Relaxed structures: I4/mmm TaNi2(110) on P63/m Si3N4(0001)

3 cells of TaNi2(110) on 1 of Si3N4(0001), with [3-31] along [11-20]; the film is strained by −1.1% and −2.7% in the plane and +1.4% along its normal. The learned potential PET-MAD placed the film on the substrate, for up to three pairs of terminations. DFT then relaxed up to 6 Å on each side of the interface, with the rest of the substrate held and the rest of the film rigid, and the same atoms of each slab alone.

The strained slab of I4/mmm TaNi2(110) alone (36 Ni and 18 Ta atoms), relaxed in r2SCAN+rVV10:
54
Lattice="7.5971 0 0 -3.7985 6.5793 0 0 0 25.6" pbc="T T F"
Ta 5.368 0.139 7.169
Ta 1.57 2.332 7.169
Ta -2.229 4.525 7.169
Ni 0.298 0.146 7.298
Ni 2.84 0.13 7.298
Ni -0.958 2.323 7.298
Ni 4.097 2.34 7.298
Ni 0.298 4.533 7.298
Ni 2.84 4.516 7.298
Ta -0.328 1.236 9.431
Ni 4.748 1.218 9.409
Ni 2.194 1.255 9.408
Ni -1.604 3.449 9.408
Ni 0.95 3.411 9.409
Ta 3.471 3.429 9.431
Ni -2.849 5.604 9.409
Ta -0.328 5.623 9.431
Ni 2.194 5.642 9.408
Ni 0.308 0.133 11.675
Ni 2.833 0.145 11.674
Ta 5.37 0.139 11.675
Ni -0.966 2.338 11.674
Ta 1.571 2.332 11.675
Ni 4.107 2.326 11.675
Ta -2.227 4.525 11.675
Ni 0.308 4.519 11.675
Ni 2.833 4.532 11.674
Ta -0.326 1.236 13.919
Ni 2.204 1.233 13.919
Ni 4.741 1.239 13.919
Ni -1.594 3.426 13.919
Ni 0.942 3.432 13.919
Ta 3.472 3.43 13.919
Ni -2.856 5.626 13.919
Ta -0.326 5.623 13.919
Ni 2.204 5.619 13.919
Ta 5.366 0.138 16.143
Ta 1.567 2.331 16.143
Ta -2.231 4.524 16.143
Ni 0.29 0.149 16.178
Ni 2.839 0.122 16.171
Ni -0.96 2.315 16.171
Ni 4.088 2.342 16.178
Ni 0.29 4.535 16.178
Ni 2.839 4.508 16.171
Ni 4.749 1.223 18.302
Ni 2.2 1.252 18.3
Ni -1.599 3.445 18.3
Ni 0.95 3.416 18.302
Ni -2.848 5.609 18.302
Ni 2.2 5.638 18.3
Ta -0.327 1.239 18.374
Ta 3.472 3.432 18.374
Ta -0.327 5.625 18.374
